Relaxed structures: Pnma PtSi(100) on Fd-3m HfMo2(100)

4 cells of PtSi(100) on 3 of HfMo2(100), with [010] along [001]; the film is strained by +4.5% and −4.7% in the plane and +0.3% along its normal. The learned potential PET-MAD placed the film on the substrate, for up to three pairs of terminations. DFT then relaxed up to 6 Å on each side of the interface, with the rest of the substrate held and the rest of the film rigid, and the same atoms of each slab alone.

The interface (21 Hf, 42 Mo, 40 Pt and 40 Si atoms), relaxed in r2SCAN+rVV10:
143
Lattice="5.3282 5.3282 0 -10.6565 5.3282 0 0 0 40.32" pbc="T T F"
Hf -5.304 2.668 7.117
Hf 0.024 2.668 7.117
Hf -5.304 7.996 7.117
Mo -7.985 4.07 7.861
Mo -2.657 4.07 7.861
Mo 2.671 4.07 7.861
Mo -7.994 6.585 7.86
Mo -2.666 6.585 7.86
Mo 2.662 6.585 7.86
Hf -10.647 5.331 8.785
Hf -5.319 5.331 8.785
Hf 0.009 5.331 8.785
Mo -3.992 2.664 9.705
Mo -1.323 2.664 9.699
Mo 1.336 2.664 9.705
Mo -6.651 7.992 9.699
Mo -3.992 7.993 9.705
Mo -1.323 7.992 9.699
Hf -7.989 5.329 10.621
Hf -2.661 5.329 10.621
Hf 2.667 5.329 10.621
Mo 0.001 1.327 11.56
Mo -5.327 3.995 11.559
Mo 0.001 3.995 11.559
Mo -5.327 6.656 11.56
Mo 0.001 6.656 11.56
Mo -5.327 9.323 11.559
Hf -2.664 2.664 12.493
Hf 2.664 2.664 12.493
Hf -2.664 7.992 12.493
Mo -9.324 5.328 13.435
Mo -6.66 5.328 13.435
Mo -3.996 5.328 13.435
Mo -1.332 5.328 13.435
Mo 1.332 5.328 13.435
Mo 3.996 5.328 13.435
Hf -5.341 2.671 14.389
Hf -0.014 2.677 14.363
Hf -5.33 7.989 14.373
Mo -7.978 4.019 15.318
Mo -2.692 4.007 15.336
Mo 2.662 4.005 15.309
Mo -7.976 6.663 15.314
Mo -2.671 6.653 15.323
Mo 2.644 6.663 15.305
Hf -0.001 0.015 16.219
Hf -5.331 5.325 16.305
Hf -0.022 5.35 16.297
Mo -1.347 2.662 17.142
Mo 1.314 2.693 17.108
Mo -3.989 8.009 17.115
Mo -4.055 2.678 17.226
Mo -6.665 8.015 17.227
Mo -1.27 8.025 17.188
Hf -2.657 5.343 18.139
Hf 2.62 5.361 18.115
Hf -7.927 5.35 18.254
Mo 0.053 1.307 18.948
Mo -5.173 9.494 18.881
Mo -0.115 4.058 19.116
Mo -5.274 6.579 19.074
Mo 0.052 6.623 19.233
Mo -5.24 4.16 19.303
Si -2.703 7.868 19.291
Si 2.325 2.791 19.419
Si -2.622 2.86 19.393
Si 3.989 5.358 20.568
Pt 1.777 4.903 21.006
Pt -7.758 6.481 21.064
Pt -2.249 9.063 21.197
Pt -0.901 2.278 21.321
Pt -3.824 2.465 21.415
Pt -1.104 5.124 21.359
Pt -4.902 6.191 21.533
Pt -5.143 9.044 21.471
Si -0.768 7.386 21.885
Si -9.867 6 22.044
Si -3.298 4.641 22.143
Si -7.379 8.559 22.088
Si 0.017 3.853 23.007
Si -6.591 5.216 22.96
Si 2.681 6.485 23.018
Si -3.91 7.8 23.078
Pt 2.198 4.254 23.945
Pt -0.45 1.595 24.016
Pt -8.25 6.72 24.025
Pt -1.745 8.27 23.965
Pt -4.229 2.702 24.138
Pt -1.595 5.36 24.123
Pt -4.421 5.589 24.146
Pt -5.577 9.357 24.169
Si 0.608 5.861 24.95
Si -2.045 3.195 24.969
Si -8.683 4.548 24.952
Si -6.07 7.183 24.968
Si 1.351 2.636 25.873
Si -5.31 3.968 25.873
Si 4.015 5.3 25.873
Si -2.646 6.632 25.873
Pt -0.859 2.193 26.781
Pt 1.805 4.857 26.781
Pt -4.856 6.19 26.781
Pt -2.192 8.854 26.781
Pt -3.701 2.371 26.881
Pt -1.037 5.035 26.881
Pt -7.697 6.367 26.881
Pt -5.033 9.031 26.881
Si -3.25 4.59 27.785
Si -9.911 5.922 27.785
Si -0.586 7.254 27.785
Si -7.247 8.586 27.785
Si 0.049 3.949 28.73
Si -6.612 5.281 28.73
Si 2.713 6.613 28.73
Si -3.948 7.945 28.73
Pt -0.408 1.74 29.557
Pt 2.256 4.404 29.557
Pt -4.404 5.736 29.557
Pt -1.74 8.4 29.557
Pt -4.224 2.896 29.673
Pt -1.56 5.56 29.673
Pt -8.22 6.892 29.673
Pt -5.556 9.556 29.673
Si -1.993 3.331 30.652
Si -8.653 4.663 30.652
Si 0.671 5.995 30.652
Si -5.989 7.327 30.652
Si 1.374 2.632 31.606
Si -5.286 3.964 31.606
Si 4.038 5.296 31.606
Si -2.622 6.628 31.606
Pt -0.79 2.131 32.383
Pt 1.874 4.795 32.383
Pt -4.786 6.128 32.383
Pt -2.122 8.792 32.383
Pt -3.682 2.359 32.491
Pt -1.018 5.023 32.491
Pt -7.679 6.355 32.491
Pt -5.015 9.02 32.491
Si -3.197 4.541 33.245
Si -9.857 5.873 33.245
Si -0.533 7.205 33.245
Si -7.193 8.537 33.245

The strained slab of Pnma PtSi(100) alone (40 Pt and 40 Si atoms), relaxed in r2SCAN+rVV10:
80
Lattice="5.3282 5.3282 0 -10.6565 5.3282 0 0 0 25.92" pbc="T T F"
Si 1.271 2.874 6.493
Si -5.389 4.205 6.492
Si 3.935 5.538 6.493
Si -2.725 6.87 6.492
Pt -0.893 2.391 7.285
Pt 1.771 5.056 7.285
Pt -4.889 6.387 7.283
Pt -2.225 9.051 7.283
Pt -3.807 2.627 7.433
Pt -1.143 5.291 7.433
Pt -7.803 6.623 7.433
Pt -5.139 9.287 7.433
Si 0.701 0.767 8.175
Si 3.365 3.431 8.175
Si -3.296 4.764 8.175
Si -0.631 7.428 8.175
Si -0.042 3.883 9.104
Si -6.702 5.215 9.102
Si 2.622 6.547 9.103
Si -4.038 7.879 9.102
Pt -0.534 1.577 10.108
Pt 2.13 4.241 10.108
Pt -4.53 5.573 10.108
Pt -1.866 8.237 10.107
Pt -4.38 2.683 10.254
Pt -1.716 5.348 10.254
Pt -8.376 6.679 10.254
Pt -5.712 9.343 10.254
Si -2.135 3.172 11.062
Si -8.795 4.504 11.062
Si 0.529 5.836 11.062
Si -6.131 7.168 11.062
Si 1.314 2.691 12.001
Si -5.346 4.023 12.001
Si 3.978 5.355 12.001
Si -2.682 6.687 12.001
Pt -0.896 2.249 12.909
Pt 1.768 4.913 12.909
Pt -4.892 6.245 12.909
Pt -2.228 8.909 12.909
Pt -3.738 2.426 13.009
Pt -1.074 5.09 13.009
Pt -7.734 6.422 13.009
Pt -5.07 9.086 13.009
Si -3.287 4.645 13.914
Si -9.947 5.977 13.914
Si -0.623 7.309 13.914
Si -7.283 8.641 13.914
Si -2.652 1.34 14.858
Si 0.012 4.004 14.858
Si -6.648 5.336 14.858
Si -3.984 8 14.858
Pt -0.445 1.795 15.685
Pt 2.219 4.459 15.685
Pt -4.441 5.791 15.685
Pt -1.777 8.455 15.685
Pt -4.261 2.951 15.802
Pt -1.597 5.615 15.802
Pt -8.257 6.948 15.802
Pt -5.593 9.612 15.802
Si -2.029 3.386 16.78
Si -8.69 4.718 16.78
Si 0.635 6.05 16.78
Si -6.025 7.383 16.78
Si 1.337 2.687 17.735
Si -5.323 4.019 17.735
Si 4.001 5.351 17.735
Si -2.659 6.683 17.735
Pt -0.827 2.187 18.512
Pt 1.837 4.851 18.512
Pt -4.823 6.183 18.512
Pt -2.159 8.847 18.512
Pt -3.719 2.414 18.619
Pt -1.055 5.079 18.619
Pt -7.715 6.411 18.619
Pt -5.051 9.075 18.619
Si -3.234 4.596 19.373
Si -9.894 5.928 19.373
Si -0.569 7.26 19.373
Si -7.23 8.592 19.373

The interface (21 Hf, 42 Mo, 40 Pt and 40 Si atoms), relaxed in r2SCAN+rVV10:
143
Lattice="5.3282 5.3282 0 -10.6565 5.3282 0 0 0 40.32" pbc="T T F"
Mo -2.67 1.357 6.926
Mo -7.998 6.685 6.926
Mo -2.67 6.685 6.926
Hf 0.003 0.067 7.696
Hf -5.325 5.395 7.696
Hf 0.003 5.395 7.696
Mo -1.339 2.65 8.436
Mo -3.985 2.651 8.439
Mo 1.343 2.651 8.439
Mo -6.667 7.978 8.436
Mo -3.985 7.979 8.439
Mo -1.339 7.978 8.436
Hf -7.989 5.337 9.408
Hf -2.661 5.337 9.408
Hf 2.667 5.337 9.408
Mo -5.326 3.992 10.297
Mo 0.002 3.992 10.297
Mo -5.326 9.32 10.297
Mo 0.002 1.338 10.369
Mo -5.327 6.666 10.369
Mo 0.002 6.666 10.369
Hf -2.665 2.675 11.277
Hf 2.663 2.676 11.277
Hf -2.665 8.004 11.277
Mo -9.324 5.328 12.204
Mo -6.66 5.328 12.204
Mo -3.996 5.328 12.204
Mo -1.332 5.328 12.204
Mo 1.332 5.328 12.204
Mo 3.996 5.328 12.204
Hf -5.328 2.664 13.145
Hf 0 2.664 13.145
Hf -5.328 7.992 13.145
Mo -2.661 1.331 14.095
Mo -2.676 4.002 14.093
Mo 2.665 3.993 14.084
Mo -7.99 6.65 14.103
Mo -2.667 6.65 14.111
Mo -2.658 9.31 14.094
Hf -5.35 5.313 15.04
Hf -0.014 5.331 15.021
Hf -5.332 10.65 15.008
Mo -4.01 2.653 15.95
Mo -1.325 2.678 15.973
Mo 1.339 2.673 15.965
Mo -6.676 7.976 15.975
Mo -3.991 7.971 15.963
Mo -1.343 7.975 16.041
Hf -8.052 5.329 16.886
Hf -2.748 5.325 16.932
Hf 2.642 5.316 16.873
Mo -0.007 1.327 17.834
Mo -0.007 4.078 17.814
Mo -5.348 9.326 17.785
Mo -5.406 3.971 17.89
Mo -5.382 6.64 17.852
Mo -0.005 6.607 17.85
Hf -2.66 2.651 18.684
Hf 2.643 2.668 18.937
Hf -2.619 7.927 18.945
Si 3.773 5.364 19.346
Si -7.042 5.303 19.384
Mo 1.321 5.3 19.634
Mo -9.512 5.294 19.77
Mo -4.439 5.282 19.831
Si -0.18 2.869 20.015
Si -5.242 8.074 19.985
Pt -5.076 2.558 20.277
Pt -2.355 2.986 21.367
Pt -6.657 6.65 21.353
Pt 4.042 4.346 21.533
Pt 1.339 1.96 21.596
Pt -3.617 8.75 21.619
Pt -2.723 5.909 21.659
Pt -0.003 5.698 21.872
Si -1.436 7.904 21.941
Si -0.869 1.268 22.212
Si 1.777 4.168 22.308
Si -4.927 5.104 22.351
Si -4.117 2.147 22.769
Si -8.295 5.599 23.02
Si -1.605 4.415 23.237
Si -5.522 8.309 23.229
Pt -5.824 3.279 24.122
Pt -2.077 2.15 24.16
Pt -6.099 6.139 24.171
Pt 0.75 1.814 24.288
Pt 3.418 4.546 24.288
Pt 0.549 4.714 24.343
Pt -3.228 5.903 24.349
Pt -3.351 8.838 24.271
Si -3.683 3.72 25.146
Si -0.995 6.449 25.095
Si -7.727 7.687 25.103
Si -5.029 10.335 25.118
Si -0.325 3.131 26.042
Si -6.985 4.463 26.042
Si 2.339 5.795 26.042
Si -4.321 7.127 26.042
Pt -2.535 2.689 26.949
Pt 0.129 5.353 26.949
Pt -6.531 6.685 26.949
Pt -3.867 9.349 26.949
Pt 1.284 1.534 27.05
Pt -5.376 2.866 27.05
Pt 3.948 4.198 27.05
Pt -2.712 5.53 27.05
Si -0.93 1.089 27.954
Si 1.734 3.753 27.954
Si -4.926 5.085 27.954
Si -2.262 7.749 27.954
Si -1.627 4.444 28.899
Si -8.287 5.776 28.899
Si 1.037 7.108 28.899
Si -5.623 8.44 28.899
Pt -2.084 2.235 29.725
Pt 0.58 4.899 29.725
Pt -6.08 6.231 29.725
Pt -3.416 8.895 29.725
Pt 0.761 2.059 29.842
Pt -5.9 3.391 29.842
Pt 3.425 4.723 29.842
Pt -3.235 6.056 29.842
Si -3.668 3.826 30.82
Si -1.004 6.49 30.82
Si -7.664 7.822 30.82
Si -5 10.487 30.82
Si -0.301 3.127 31.775
Si -6.962 4.459 31.775
Si 2.363 5.791 31.775
Si -4.297 7.123 31.775
Pt -2.465 2.627 32.552
Pt 0.199 5.291 32.552
Pt -6.462 6.623 32.552
Pt -3.797 9.287 32.552
Pt 1.302 1.522 32.66
Pt -5.358 2.854 32.66
Pt 3.966 4.186 32.66
Pt -2.694 5.519 32.66
Si -0.876 1.04 33.413
Si 1.788 3.704 33.413
Si -4.872 5.036 33.413
Si -2.208 7.7 33.413

The interface (21 Hf, 42 Mo, 40 Pt and 40 Si atoms), relaxed in r2SCAN+rVV10:
143
Lattice="5.3282 5.3282 0 -10.6565 5.3282 0 0 0 40.32" pbc="T T F"
Mo -7.984 4.164 7.176
Mo -2.656 4.164 7.176
Mo 2.672 4.164 7.176
Mo -7.984 6.458 7.196
Mo -2.656 6.458 7.196
Mo 2.673 6.458 7.196
Hf -10.646 5.33 8.05
Hf -5.318 5.33 8.05
Hf 0.011 5.33 8.05
Mo -3.995 2.67 8.906
Mo -1.319 2.666 8.909
Mo 1.333 2.67 8.906
Mo -6.647 7.994 8.909
Mo -3.995 7.999 8.906
Mo -1.319 7.994 8.909
Hf -7.987 5.327 9.893
Hf -2.658 5.327 9.893
Hf 2.67 5.327 9.893
Mo 0.003 1.328 10.784
Mo -5.325 3.996 10.791
Mo 0.003 3.996 10.791
Mo -5.325 6.657 10.784
Mo 0.003 6.657 10.784
Mo -5.325 9.324 10.791
Hf -2.664 2.665 11.734
Hf 2.665 2.665 11.734
Hf -2.664 7.994 11.734
Mo -9.324 5.328 12.67
Mo -6.66 5.328 12.67
Mo -3.996 5.328 12.67
Mo -1.332 5.328 12.67
Mo 1.332 5.328 12.67
Mo 3.996 5.328 12.67
Hf -5.328 2.664 13.612
Hf 0 2.664 13.612
Hf -5.328 7.992 13.612
Mo -2.652 1.331 14.525
Mo -2.658 4.008 14.516
Mo 2.667 3.974 14.537
Mo -2.672 6.677 14.541
Mo -7.988 6.655 14.568
Mo -2.67 9.325 14.554
Hf -10.648 5.325 15.507
Hf -5.333 5.338 15.501
Hf 0.003 5.334 15.476
Mo -4.01 2.68 16.353
Mo -1.295 2.69 16.402
Mo -1.334 7.975 16.424
Mo 1.309 2.647 16.466
Mo -6.653 7.989 16.462
Mo -4.02 7.987 16.486
Hf 2.664 5.375 17.213
Hf -2.654 5.358 17.258
Hf -8.006 5.294 17.351
Mo 0.029 4.2 18.24
Mo -5.4 9.505 18.223
Mo -5.309 3.965 18.287
Mo -5.321 6.528 18.43
Mo 0.039 6.681 18.423
Mo 0.028 1.352 18.484
Hf -2.734 2.775 18.904
Hf 2.674 2.68 19.104
Hf -2.614 7.864 19.135
Si 2.085 5.451 19.79
Si -6.845 4.964 19.896
Si -5.125 8.145 20.296
Si -0.587 3.28 20.445
Pt -9.103 4.704 20.584
Pt -5.606 3.088 21.033
Pt -0.048 5.57 21.014
Pt -3.022 5.885 21.086
Pt 1.082 1.905 21.334
Pt 3.868 4.452 21.262
Pt -6.749 6.832 21.343
Pt -2.754 2.904 21.5
Si -2.572 8.103 21.932
Si 1.611 4.068 22.043
Si -5.086 5.206 22.068
Si -1.126 1.289 22.169
Si -1.843 4.643 22.86
Si 0.772 7.173 22.908
Si -8.557 5.753 22.981
Si -5.869 8.433 23.097
Pt 0.322 4.934 23.894
Pt -3.678 8.856 23.911
Pt -6.192 3.327 23.957
Pt 3.153 4.657 24.039
Pt -3.539 5.972 24.017
Pt -6.376 6.175 24.006
Pt 0.466 1.976 24.083
Pt -2.377 2.207 24.093
Si -3.996 3.806 24.888
Si -1.32 6.493 24.894
Si -7.976 7.8 24.902
Si -5.279 10.454 24.91
Si -0.568 3.251 25.817
Si -7.228 4.583 25.817
Si 2.096 5.915 25.817
Si -4.564 7.247 25.817
Pt -2.778 2.809 26.724
Pt -0.114 5.473 26.724
Pt -6.774 6.805 26.724
Pt -4.11 9.469 26.724
Pt 1.04 1.654 26.825
Pt -5.62 2.986 26.825
Pt 3.705 4.319 26.825
Pt -2.956 5.651 26.825
Si -1.173 1.209 27.729
Si 1.491 3.873 27.729
Si -5.169 5.205 27.729
Si -2.505 7.869 27.729
Si -1.87 4.565 28.674
Si -8.53 5.896 28.674
Si 0.794 7.229 28.674
Si -5.866 8.561 28.674
Pt -2.327 2.356 29.5
Pt 0.337 5.02 29.5
Pt -6.323 6.352 29.5
Pt -3.659 9.016 29.5
Pt 0.517 2.18 29.617
Pt -6.143 3.512 29.617
Pt 3.181 4.844 29.617
Pt -3.479 6.176 29.617
Si -3.911 3.947 30.595
Si -1.247 6.611 30.595
Si -7.908 7.943 30.595
Si -5.243 10.607 30.595
Si -0.545 3.248 31.55
Si -7.205 4.58 31.55
Si 2.119 5.912 31.55
Si -4.541 7.244 31.55
Pt -2.709 2.747 32.327
Pt -0.045 5.411 32.327
Pt -6.705 6.743 32.327
Pt -4.041 9.407 32.327
Pt 1.059 1.643 32.434
Pt -5.601 2.975 32.434
Pt 3.723 4.307 32.434
Pt -2.937 5.639 32.434
Si -1.12 1.16 33.188
Si 1.544 3.824 33.188
Si -5.116 5.156 33.188
Si -2.452 7.821 33.188
